Relaxed structures: amorphous SiO2/HfO2 with an oxide layer of 75% Nb and 25% In

Each slab has the added oxide between SiO2 below and HfO2 above. Learned potentials melted, quenched and relaxed it. DFT then relaxed only its middle, for up to 12 steps.

A slab (Hf24In2Nb6O114Si24), relaxed in r2SCAN:
170
Lattice="10.5 0 0 0 10.5 0 0 0 30" pbc="T T F"
O 3.967 4.629 5.413
O 3.258 1.998 5.649
O 1.226 3.705 5.705
O 4.621 7.228 5.746
Si 2.859 3.557 6.008
O 6.643 5.344 6.076
Si 5.016 5.669 6.16
O 6.356 9.007 6.411
O 9.648 1.973 6.477
O 9.304 4.615 6.456
O 8.404 7.239 6.514
O 3.869 9.921 6.465
O 8.76 9.915 6.638
Si 10.417 3.417 6.687
Si 4.815 8.59 6.68
Si 8.084 5.656 6.841
Si 3.644 0.997 6.895
Si 7.81 8.662 7.043
Si 8.967 0.831 7.425
O 5.014 1.647 7.484
O 2.965 3.715 7.62
O 4.716 5.544 7.738
O 2.458 1.23 8.037
O 7.546 1.38 7.984
O 0.539 3.223 8.206
O 4.599 8.04 8.209
O 2.336 6.853 8.393
O 8.011 5.58 8.47
Si 6.07 1.26 8.631
Si 2.073 2.758 8.572
Si 3.93 6.607 8.636
O 9.85 0.458 8.72
O 7.625 8.585 8.676
O 5.637 10.237 8.999
O 10.43 6.488 9.193
O 0.984 8.976 9.285
Si 1.258 7.375 9.487
O 5.732 2.379 9.741
Si 9.018 5.844 9.689
Si 6.836 9.487 9.8
Si 0.097 10.146 9.947
O 4.404 6.206 10.132
O 2.124 2.904 10.162
O 9.045 4.372 10.347
O 7.531 0.367 10.432
O 8.489 6.894 10.807
O 1.042 0.627 10.858
O 1.864 7.069 10.95
O 9.661 9.284 11.034
Si 4.914 2.381 11.132
O 3.722 1.27 11.223
O 6.458 8.688 11.153
Si 2.155 1.733 11.307
O 4.329 3.85 11.402
Si 4.612 5.44 11.525
Si 9.128 3.761 11.824
Si 9.273 7.884 11.807
Si 7.432 1.181 11.853
O 8.652 2.212 11.888
O 6.062 1.974 12.183
O 0.175 3.795 12.169
O 6.086 5.543 12.191
O 3.608 6.082 12.594
O 10.459 7.141 12.564
Si 6.815 9.016 12.716
O 1.987 2.272 12.839
Nb 1.79 6.56 12.844
O 8.367 4.672 12.907
O 7.427 0.019 12.974
O 8.234 8.206 13.065
Si 1.004 3.41 13.512
Si 6.9 5.017 13.481
O 5.532 8.816 13.62
O 1.618 4.913 13.816
O 2.156 7.887 14.091
O 6.458 3.726 14.411
O 0.096 2.897 14.708
O 6.899 6.024 14.758
O 10.061 7.138 15.238
O 3.426 10 15.235
Nb 9.149 8.818 15.336
Hf 5.537 9.758 15.412
O 9.909 10.496 15.428
O 7.378 9.078 15.513
O 5.785 1.134 15.661
O 2.675 3.277 15.784
Nb 2.948 8.286 15.804
O 3.682 6.431 15.851
Nb 6.851 4.563 16.138
In 9.742 1.91 16.212
In 4.12 1.969 16.266
O 8.135 3.261 16.597
Nb 2.896 4.92 16.65
O 1.17 5.533 16.678
O 5.096 3.953 16.762
O 8.213 5.88 16.784
O 1.502 8.461 16.893
O 4.706 8.694 16.92
Nb 9.926 6.389 17.046
O 9.154 8.393 17.18
O 9.764 1.897 18.309
O 3.855 1.935 18.364
O 9.915 4.794 18.393
O 3.323 4.683 18.471
O 6.769 4.751 18.501
O 6.804 9.921 18.649
O 3.3 7.325 18.744
O 6.726 2.24 18.77
O 10.369 7.187 18.795
O 6.757 7.481 18.811
Hf 5.109 3.531 18.942
Hf 8.427 3.481 18.893
Hf 1.572 8.514 18.962
Hf 5.034 8.684 19.02
Hf 8.455 8.77 19.139
O 2.949 9.904 19.095
O 0.01 9.773 19.221
Hf 6.739 0.82 20.192
Hf 3.384 1.028 20.15
Hf 10.162 0.997 20.158
Hf 6.766 6.081 20.235
Hf 10.293 5.804 20.298
Hf 3.199 5.973 20.256
O 5.011 4.94 20.402
O 5.03 10.227 20.4
O 1.515 4.913 20.452
O 8.449 4.857 20.477
O 8.463 10.255 20.517
O 1.511 1.738 20.579
O 8.577 2.276 20.627
O 4.984 2.287 20.679
O 8.523 7.437 20.682
O 1.549 7.496 20.715
O 5.016 7.463 20.697
O 3.268 1.048 22.348
O 6.765 1.05 22.346
O 10.263 1.047 22.343
O 3.267 6.298 22.346
O 6.761 6.298 22.348
O 10.266 6.297 22.343
O 3.269 3.575 22.539
O 6.762 3.576 22.54
O 10.267 3.573 22.538
O 3.268 8.825 22.539
O 6.764 8.826 22.538
O 10.266 8.825 22.538
Hf 1.518 2.459 22.826
Hf 5.015 2.458 22.83
Hf 8.514 2.459 22.828
Hf 1.516 7.71 22.825
Hf 5.016 7.708 22.829
Hf 8.515 7.71 22.827
Hf 3.268 5.045 23.93
Hf 6.765 5.044 23.932
Hf 10.267 5.045 23.927
Hf 3.268 10.294 23.93
Hf 6.766 10.295 23.93
Hf 10.267 10.297 23.927
O 1.512 1.09 24.3
O 5.02 1.089 24.306
O 8.518 1.089 24.302
O 1.513 6.339 24.296
O 5.016 6.337 24.304
O 8.518 6.336 24.297
O 1.519 3.897 24.353
O 5.014 3.894 24.361
O 8.515 3.895 24.354
O 1.518 9.149 24.351
O 5.017 9.146 24.357
O 8.515 9.147 24.353

A slab (Hf24In2Nb6O114Si24), relaxed in r2SCAN:
170
Lattice="10.5 0 0 0 10.5 0 0 0 30" pbc="T T F"
O 2.502 4.258 5.31
O 5.231 5.897 5.532
O 10.445 3.09 5.728
Si 3.899 4.96 5.959
O 7.493 2.953 6.154
O 7.966 6.501 6.189
Si 1.437 3.488 6.323
O 4.702 3.563 6.287
Si 9.06 3.06 6.668
Si 6.396 6.218 6.676
O 0.376 6.528 6.701
O 3.147 6.063 6.932
O 2.119 2.193 6.987
Si 6.14 3.351 7.036
Si 9.309 6.097 7.071
O 9.16 4.525 7.313
O 5.918 7.503 7.531
O 6.425 4.864 7.613
Si 1.668 5.991 7.622
O 9.197 1.808 7.702
O 1.319 4.409 7.683
O 5.834 2.175 8.106
O 5.696 10.062 8.27
O 3.481 0.656 8.352
Si 2.323 1.757 8.539
O 9.209 6.753 8.52
Si 6.169 8.598 8.691
Si 5.029 0.92 8.77
O 7.749 8.847 8.882
O 0.892 1.212 9.061
O 1.892 6.64 9.102
Si 9.854 1.72 9.184
Si 8.861 7.881 9.556
O 2.898 2.768 9.733
O 10.224 8.69 9.801
O 9.435 3.065 10.013
O 5.367 8.222 10.037
O 9.387 0.554 10.237
O 5.005 1.273 10.352
Si 1.865 6.22 10.653
O 8.427 7.1 10.913
Si 10.354 9.902 10.861
O 2.76 4.946 11.039
O 0.339 5.931 11.08
O 1.464 10.026 11.105
Si 3.005 3.374 11.273
O 2.539 7.5 11.317
Si 5.334 8.83 11.539
Si 8.894 3.144 11.571
O 6.43 10.058 11.651
O 7.422 2.431 11.754
Si 9.408 6.145 11.798
Nb 5.915 1.341 12.002
O 8.735 4.698 11.999
Si 2.364 8.961 11.953
O 3.893 9.506 11.966
O 1.911 2.66 12.198
O 4.451 3.321 12.231
O 9.716 9.409 12.269
O 9.88 2.323 12.507
O 5.71 7.637 12.494
O 9.736 6.944 13.185
Si 0.792 2.199 13.303
O 1.512 8.582 13.308
Si 10.394 8.432 13.374
O 4.352 5.734 13.545
O 5.212 0.928 13.62
O 1.014 0.7 13.799
Si 4.644 4.16 13.789
Si 5.239 7.058 13.922
O 0.696 3.259 14.534
O 6.085 4.117 14.543
O 6.951 9.178 14.584
O 6.649 6.65 14.662
O 4.336 8.157 14.723
O 3.553 3.499 14.772
O 9.971 8.802 14.889
Nb 5.697 10.414 15.386
Nb 8.169 8.112 15.604
O 7.023 1.045 15.708
In 0.832 10.369 15.695
Si 0.718 2.731 16.08
O 2.432 6.448 16.148
O 4.412 1.263 16.184
O 9.926 1.73 16.239
Nb 6.573 5.224 16.214
O 1.916 1.597 16.261
Nb 3.562 2.782 16.574
O 8.118 6.548 16.573
Nb 3.563 7.637 16.569
O 5.154 6.454 16.714
O 8.018 4.028 16.777
O 2.011 9.156 16.848
O 8.448 9.263 16.931
O 5.253 9.41 16.894
O 1.535 3.839 16.959
O 5.146 3.897 16.995
In 8.07 1.922 17.179
O 10.419 0.181 18.628
O 7.075 0.325 18.605
O 3.467 2.731 18.601
O 6.781 5.426 18.643
O 3.568 7.963 18.587
O 10.176 2.912 18.74
O 10.339 5.429 18.75
O 6.973 2.882 18.799
O 10.392 8.191 18.801
O 3.432 0.014 18.852
O 3.33 5.247 18.854
O 6.924 8.26 18.881
Hf 1.501 4.289 19.039
Hf 1.614 9.489 18.959
Hf 5.251 9.518 19.018
Hf 5.107 4.246 19.104
Hf 8.607 4.339 19.052
Hf 8.702 9.445 19.066
Hf 3.412 1.487 20.27
Hf 6.97 1.574 20.333
Hf 10.396 1.58 20.251
Hf 3.371 6.788 20.29
Hf 6.842 6.866 20.284
Hf 10.363 6.853 20.275
O 8.697 0.444 20.531
O 1.616 0.468 20.472
O 5.253 0.464 20.477
O 1.586 5.739 20.538
O 8.565 5.753 20.493
O 1.645 2.991 20.626
O 5.139 5.716 20.553
O 1.748 8.262 20.639
O 5.112 2.979 20.698
O 8.62 3.042 20.747
O 5.08 8.258 20.701
O 8.665 8.248 20.753
O 3.389 1.864 22.391
O 6.891 1.866 22.39
O 10.392 1.864 22.391
O 3.39 7.114 22.394
O 6.894 7.115 22.393
O 10.393 7.114 22.393
O 3.396 4.39 22.587
O 6.897 4.393 22.585
O 10.397 4.391 22.587
O 3.395 9.64 22.587
O 6.896 9.641 22.584
O 10.396 9.64 22.587
Hf 1.645 3.276 22.877
Hf 5.146 3.277 22.875
Hf 8.646 3.278 22.875
Hf 1.645 8.526 22.878
Hf 5.145 8.528 22.876
Hf 8.645 8.527 22.877
Hf 3.396 0.613 23.975
Hf 6.896 0.613 23.973
Hf 10.396 0.613 23.975
Hf 3.398 5.861 23.977
Hf 6.897 5.862 23.976
Hf 10.398 5.862 23.977
O 1.642 1.906 24.35
O 5.143 1.907 24.346
O 8.643 1.907 24.346
O 5.143 7.157 24.349
O 1.648 4.714 24.402
O 5.148 4.715 24.401
O 8.647 4.716 24.401
O 1.643 7.156 24.352
O 8.645 7.157 24.35
O 1.646 9.964 24.401
O 5.147 9.966 24.4
O 8.646 9.965 24.401

A slab (Hf24In2Nb6O114Si24), relaxed in r2SCAN:
170
Lattice="10.5 0 0 0 10.5 0 0 0 29" pbc="T T F"
O 4.016 4.548 5.066
O 9.2 5.596 5.138
O 5.059 8.904 5.147
O 1.372 5.433 5.185
O 3.246 7.139 5.246
O 6.581 5.103 5.272
O 7.426 7.683 5.311
O 5.934 2.507 5.43
O 7.062 10.428 5.384
O 8.515 2.015 5.533
O 2.529 9.743 5.524
O 0.161 3.307 5.706
Si 5.436 4.038 5.738
Si 2.9 5.617 5.653
Si 7.759 6.128 5.72
O 0.315 0.647 5.836
Si 3.629 8.592 5.817
Si 6.535 8.962 5.813
Si 0.003 4.905 5.859
Si 7.073 1.446 5.964
Si 9.963 1.967 6.236
Si 1.467 10.311 6.609
O 2.956 5.472 7.279
O 7.894 6.068 7.331
O 0.84 8.974 7.328
O 5.168 4.098 7.353
O 10.377 5.223 7.458
O 3.792 8.636 7.453
O 6.391 8.9 7.452
O 7.075 1.338 7.582
O 2.117 0.875 7.683
O 5.305 6.587 7.812
O 9.82 1.981 7.856
Si 4.356 5.309 8.077
O 4.625 1.343 8.162
Si 5.158 8.145 8.195
Si 9.157 5.873 8.311
O 9.649 7.391 8.654
Si 0.558 8.154 8.713
Si 3.154 1.346 8.819
Si 6.093 1.648 8.809
O 1.681 7.086 9.212
O 2.804 2.824 9.303
O 6.438 3.154 9.318
Si 9.605 1.596 9.401
O 8.871 0.164 9.529
O 8.557 5.021 9.502
O 4.144 5.04 9.641
O 5.035 8.356 9.782
O 0.612 9.213 9.987
O 6.372 0.661 10.053
Si 7.674 3.821 10.123
O 3.034 0.365 10.159
O 0.49 1.466 10.293
O 8.777 2.655 10.267
Si 3.155 3.971 10.396
O 1.764 4.781 10.603
Si 7.702 10.422 10.648
Si 1.481 6.357 10.668
O 7.38 8.855 10.768
Nb 1.385 0.017 11.01
O 10.452 6.601 11.138
Si 5.914 8.294 11.154
O 7.061 4.369 11.471
O 6.12 6.785 11.649
O 3.788 3.414 11.739
O 2.462 7.034 11.781
O 8.175 0.477 12.076
O 5.232 9.224 12.3
Si 6.96 5.655 12.459
Si 9.971 6.676 12.7
O 8.46 6.146 12.77
O 1.157 10.256 12.815
O 6.193 2.217 12.973
O 10.109 8.157 13.298
Hf 4.781 3.659 13.495
O 0.618 5.756 13.47
Nb 7.698 1.489 13.668
O 6.099 5.129 13.696
Nb 2.606 6.636 13.659
O 8.82 2.891 13.792
O 4.255 7.518 13.885
Si 5.144 8.916 13.923
O 3.177 4.993 14.065
O 6.646 8.81 14.498
Nb 0.292 9.541 14.518
O 9.2 0.035 14.625
In 10.308 4.088 14.625
O 4.277 9.951 14.843
O 1.802 7.936 14.912
O 4.644 2.632 15.067
O 1.039 2.708 15.202
O 6.902 0.914 15.346
O 9.122 5.534 15.343
O 1.564 10.499 15.529
O 9.487 8.375 16.047
Hf 7.764 9.515 16
Nb 3.04 9.002 16.269
Hf 5.075 1.376 16.499
O 4.303 7.744 16.679
Nb 8.63 6.54 16.797
Hf 1.233 1.939 16.994
O 7.074 7.738 16.968
O 3.289 2.228 17.265
O 1.739 8.828 17.541
O 4.099 10.216 17.508
O 10.313 0.691 17.621
O 7.524 5.269 17.665
O 6.779 10.079 17.755
O 6.134 2.165 17.903
O 0.453 3.559 17.88
O 9.913 6.428 18.209
Hf 5.522 8.309 18.28
O 3.606 4.868 18.36
In 0.476 8.105 19.019
Hf 3.475 2.985 19.14
O 1.934 1.305 19.192
O 3.665 8.12 19.163
Hf 6.606 0.819 19.412
Hf 0.19 4.795 19.389
O 5.719 6.619 19.416
Hf 6.859 4.946 19.513
Hf 3.341 10.256 19.534
Hf 10.224 0.561 19.583
Hf 3.524 6.208 19.727
O 1.525 6.424 19.662
O 9.335 9.245 19.673
O 4.606 1.386 19.758
O 8.473 1.405 19.773
O 8.771 4.355 20.025
O 5.483 9.546 19.965
O 1.865 3.865 20.137
O 5.275 3.909 20.08
O 1.59 9.44 20.164
O 0.007 0.056 21.71
O 3.508 0.056 21.707
O 7.011 0.055 21.705
O 0.009 5.304 21.694
O 3.509 5.304 21.696
O 7.011 5.305 21.695
O 0.007 2.777 21.896
O 3.509 2.775 21.895
O 7.006 2.776 21.895
O 0.009 8.029 21.9
O 3.509 8.03 21.9
O 7.008 8.029 21.899
Hf 1.759 3.89 22.177
Hf 5.258 3.889 22.179
Hf 8.757 3.891 22.177
Hf 1.759 9.143 22.192
Hf 5.259 9.142 22.19
Hf 8.758 9.143 22.191
Hf 0.007 1.308 23.291
Hf 3.508 1.306 23.29
Hf 7.008 1.304 23.289
Hf 0.008 6.55 23.282
Hf 3.508 6.551 23.282
Hf 7.008 6.552 23.282
O 1.759 0.01 23.667
O 5.262 0.008 23.664
O 8.756 0.009 23.666
O 5.256 2.45 23.71
O 1.758 2.452 23.706
O 8.756 2.452 23.708
O 1.758 5.255 23.652
O 5.259 5.255 23.652
O 8.761 5.256 23.652
O 1.758 7.696 23.711
O 5.257 7.696 23.712
O 8.756 7.696 23.71

A slab (Hf24In2Nb6O114Si24), relaxed in r2SCAN:
170
Lattice="10.5 0 0 0 10.5 0 0 0 30" pbc="T T F"
O 6.726 3.791 5.339
O 4.233 2.712 5.409
O 1.91 1.123 5.798
O 9.252 4.657 5.835
Si 5.255 3.833 6.024
O 4.84 5.424 6.003
O 0.233 6.815 6.152
O 0.331 9.541 6.174
Si 3.357 1.663 6.325
Si 7.985 3.82 6.367
O 4.16 0.255 6.553
O 8.543 8.26 6.627
O 8.288 2.269 6.685
Si 10.364 5.351 6.79
Si 10.164 8.204 6.787
Si 1.011 0.326 6.9
O 1.026 4.237 6.933
O 6.202 9.382 7.027
O 4.175 7.852 7.159
Si 4.406 6.244 7.368
Si 4.647 9.438 7.406
O 10.489 1.35 7.605
O 2.946 2.609 7.606
O 5.408 3.419 7.62
Si 7.622 9.087 7.68
O 7.623 4.59 7.757
O 3.037 5.492 7.759
Si 8.918 1.454 7.923
Si 2.288 4.052 7.934
O 8.337 10.475 8.017
O 1.908 10.267 8.124
O 9.9 5.67 8.322
O 10.433 8.205 8.401
Si 6.268 4.406 8.61
O 5.475 5.844 8.577
O 4.267 9.809 8.947
O 7.386 8.302 9.066
O 8.599 2.178 9.321
Si 10.288 6.881 9.328
Si 2.791 10.166 9.454
O 1.993 4.101 9.55
O 6.597 3.69 10.034
O 1.121 6.526 10.142
O 2.595 1.05 10.295
O 9.062 7.104 10.457
Si 7.628 2.517 10.567
Si 2.151 5.356 10.603
O 3.664 5.961 10.574
Si 7.592 7.846 10.576
O 2.692 8.97 10.553
O 6.261 6.992 10.987
O 6.848 1.204 11.115
O 7.552 9.162 11.542
Si 4.839 6.462 11.592
O 0.357 1.442 11.682
O 8.641 2.998 11.741
Si 1.946 1.164 11.763
O 4.995 10.032 11.806
Si 3.619 9.179 11.901
Si 6.58 10.382 12.037
O 1.754 4.889 12.111
O 5.26 5.147 12.412
O 4.072 7.706 12.412
Si 9.789 2.272 12.635
O 2.479 10.25 12.581
O 2.52 2.152 12.912
O 0.037 3.374 13.538
O 6.881 0.136 13.615
O 9.18 1.183 13.634
Nb 1.693 4.314 13.951
Si 5.084 4.687 13.957
O 3.462 4.772 14.177
O 5.53 3.213 14.364
Nb 2.459 0.84 14.525
Si 8.063 0.614 14.645
O 0.89 10.385 14.623
O 3.929 10.258 14.702
O 5.733 5.893 14.809
O 1.141 5.778 15.013
O 2.197 2.704 15.265
O 8.78 9.924 15.567
O 7.664 1.757 15.734
O 6.213 9.528 16.041
In 5.802 2.726 16.361
O 2.124 8.336 16.506
Hf 0.447 9.858 16.529
O 2.311 0.514 16.588
O 10.105 7.934 16.564
Hf 4.223 9.597 16.597
Hf 6.025 5.943 16.728
Nb 1.034 6.816 16.68
In 8.946 3.145 16.823
O 0.331 3.921 16.778
O 7.275 4.301 16.778
O 7.635 7.216 16.929
Nb 7.643 9.013 17.03
O 10.352 1.228 17.05
O 4.747 7.64 17.132
O 4.899 0.992 17.181
Hf 1.564 2.45 17.227
O 4.653 4.458 17.17
O 1.015 6.279 18.436
O 8.914 9.854 18.358
O 8.503 2.223 18.685
O 3.131 2.687 18.701
O 6.439 9.181 18.684
O 3.791 9.656 18.659
O 0.938 9.927 18.741
O 6.024 6.063 18.936
O 5.795 2.696 18.976
O 0.596 2.368 19.064
O 3.467 6.178 19.141
Nb 9.796 0.871 19.221
Hf 4.488 1.042 19.21
Hf 4.56 4.426 19.231
Hf 4.66 7.811 19.206
O 8.318 4.353 20.334
Hf 7.273 2.657 20.361
Hf 1.798 6.12 20.379
O 8.381 7.719 20.411
Nb 1.837 9.546 20.388
O 2.899 0.807 20.535
Hf 1.889 2.768 20.515
Hf 7.344 6.019 20.506
Hf 7.389 9.39 20.462
O 8.375 0.746 20.594
O 3.083 8.134 20.556
O 3.112 4.332 20.67
O 5.772 0.773 20.768
O 0.403 0.656 20.894
O 0.658 4.447 20.883
O 5.821 4.366 20.914
O 5.826 7.91 20.899
O 0.674 7.962 20.867
O 1.707 2.611 22.53
O 6.957 2.614 22.53
O 1.705 6.101 22.532
O 6.956 6.104 22.532
O 1.703 9.602 22.528
O 6.953 9.607 22.526
O 4.43 2.604 22.73
O 9.678 2.605 22.724
O 4.428 6.101 22.731
O 9.678 6.104 22.728
O 4.425 9.6 22.724
O 9.677 9.605 22.718
Hf 0.291 0.855 23.01
Hf 5.539 0.852 23.012
Hf 0.294 4.354 23.014
Hf 5.544 4.353 23.018
Hf 0.29 7.854 23.011
Hf 5.539 7.851 23.014
Hf 2.955 2.601 24.117
Hf 8.206 2.603 24.114
Hf 2.954 6.099 24.119
Hf 8.205 6.104 24.117
Hf 2.953 9.598 24.115
Hf 8.204 9.604 24.11
O 4.098 0.846 24.537
O 1.657 0.855 24.484
O 6.908 0.857 24.483
O 9.35 0.852 24.535
O 4.103 4.349 24.544
O 1.66 4.354 24.492
O 6.911 4.357 24.493
O 9.353 4.352 24.538
O 1.657 7.851 24.487
O 4.098 7.851 24.542
O 6.909 7.858 24.485
O 9.35 7.857 24.536

A slab (Hf24In2Nb6O114Si24), relaxed in r2SCAN:
170
Lattice="10.5 0 0 0 10.5 0 0 0 30" pbc="T T F"
O 2.177 1.953 5.174
O 4.917 3.121 5.436
O 10.025 1.533 5.592
O 7.594 2.522 5.688
O 1.139 9.95 5.694
O 7.888 10.375 5.821
Si 3.613 2.255 5.947
Si 1.027 1.058 5.952
O 4.228 0.771 6.12
Si 8.544 1.323 6.236
O 7.317 7.693 6.218
Si 6.32 3.353 6.273
O 6.665 4.953 6.28
O 0.892 7.412 6.432
O 9.104 5.886 6.553
O 3.289 8.769 6.572
Si 1.653 8.799 6.741
O 0.946 4.78 6.774
Si 7.343 9.203 6.821
Si 7.544 6.204 6.86
Si 0.102 6.146 7.082
Si 4.272 9.977 7.09
O 3.107 3.1 7.247
O 5.803 9.532 7.213
O 1.308 1.248 7.557
O 6.145 2.661 7.751
Si 2.081 4.221 7.782
O 8.712 1.345 7.881
O 3.034 5.487 8.137
O 8.376 9.32 8.101
O 1.35 9.315 8.282
O 7.179 6.339 8.439
O 3.615 0.023 8.475
Si 2.012 0.276 8.669
O 10.498 6.438 8.662
Si 8.544 0.18 9.005
O 1.234 3.724 9.069
Si 5.943 3.087 9.258
O 5.161 4.591 9.373
O 7.341 3.837 9.623
Si 6.676 5.369 9.667
Si 3.653 5.667 9.684
O 7.243 0.565 9.848
O 4.939 6.808 9.929
O 5.19 9.538 9.941
O 5.171 1.925 10.049
O 1.857 0.897 10.098
O 9.648 0.07 10.211
O 2.567 6.737 10.3
Si 10.451 6.819 10.265
Si 5.777 0.443 10.451
Si 1.415 4.208 10.608
O 8.911 7.237 10.621
O 3.042 4.457 10.69
Si 5.013 8.203 10.828
O 0.371 5.401 10.988
O 0.783 8.035 11.034
O 6.98 5.701 11.211
Si 1.741 1.533 11.559
O 1.014 2.969 11.56
O 6.457 8.145 11.585
Si 7.681 7.078 11.661
Si 2.25 7.567 11.666
O 3.676 8.424 11.734
Si 9.768 0.138 11.848
O 5.671 0.408 12.06
O 3.227 1.741 12.121
O 0.769 0.511 12.344
O 8.768 1.269 12.489
O 9.407 9.265 12.586
O 6.376 2.859 12.708
Nb 4.821 1.732 13.139
O 2.018 7.041 13.172
O 8.168 7.114 13.205
Nb 7.801 2.23 13.781
Si 8.693 8.535 13.824
O 8.621 3.821 14.034
O 4.137 3.402 14.097
O 3.8 0.438 14.217
O 7.495 9.53 14.303
O 1.315 4.261 14.484
O 6.146 1.424 14.68
O 9.653 8.142 15.063
In 1.915 7.041 15.207
Nb 2.849 3.734 15.316
In 9.905 4.64 15.304
O 8.407 1.471 15.632
Nb 3.393 0.002 15.937
O 2.246 1.853 15.85
O 2.443 8.955 15.881
Nb 7.07 10.482 15.933
O 3.127 5.532 16.111
O 5.212 10.02 16.232
O 0.301 6.204 16.332
O 8.224 5.812 16.402
O 7.986 9.122 16.799
Nb 9.007 7.459 16.86
O 0.024 3.491 17.024
O 3.761 3.394 17.175
O 7.032 3.421 17.295
O 3.536 0.873 17.791
O 7.009 0.948 17.774
Hf 8.812 2.428 17.832
O 0.039 1.084 17.925
Hf 1.721 2.203 17.884
Hf 5.391 2.426 18.013
O 5.229 6.526 18.324
Hf 0.32 5.291 18.405
Hf 3.642 5.257 18.365
Hf 7.049 5.257 18.401
O 7.761 7.188 18.427
O 10.146 7.402 18.359
O 2.062 6.565 18.454
O 1.855 4.025 18.763
O 8.925 4.378 18.753
O 5.35 4.095 19.046
O 5.358 9.437 19.146
O 1.863 9.451 19.128
O 8.863 9.611 19.303
O 8.676 1.72 19.707
Hf 0.163 10.436 19.689
Hf 3.62 10.369 19.698
Hf 7.069 10.439 19.693
O 1.893 1.462 19.784
O 5.325 1.479 19.782
Hf 5.394 7.522 20.154
Hf 1.837 7.569 20.205
Hf 8.849 7.648 20.196
O 0.14 5.934 20.356
O 3.622 5.895 20.376
O 7.052 5.905 20.386
O 3.617 8.494 20.628
O 0.124 8.583 20.732
O 7.088 8.572 20.717
O 0.102 3.317 21.318
O 3.59 3.279 21.36
O 7.091 3.311 21.365
O 3.603 0.722 21.538
O 0.047 0.791 21.527
O 7.096 0.77 21.548
Hf 8.84 2.363 21.748
Hf 1.841 2.354 21.764
Hf 5.349 2.363 21.78
O 5.333 6.757 22.145
O 8.846 6.754 22.149
O 1.831 6.758 22.15
Hf 0.103 5.22 22.349
Hf 3.603 5.223 22.347
Hf 7.108 5.221 22.347
O 1.852 4.235 22.846
O 5.353 4.237 22.844
O 1.836 9.328 22.827
O 5.342 9.33 22.815
O 8.836 9.324 22.829
O 8.852 4.231 22.854
Hf 0.082 10.427 23.374
Hf 3.583 10.429 23.364
Hf 7.085 10.429 23.375
O 1.842 1.265 23.529
O 5.341 1.265 23.531
O 8.843 1.261 23.547
Hf 1.839 7.66 23.956
Hf 5.34 7.665 23.95
Hf 8.842 7.657 23.957
O 0.093 6.406 24.094
O 3.593 6.41 24.088
O 7.093 6.412 24.085
O 0.088 8.847 24.675
O 7.082 8.85 24.675
O 3.595 8.851 24.667
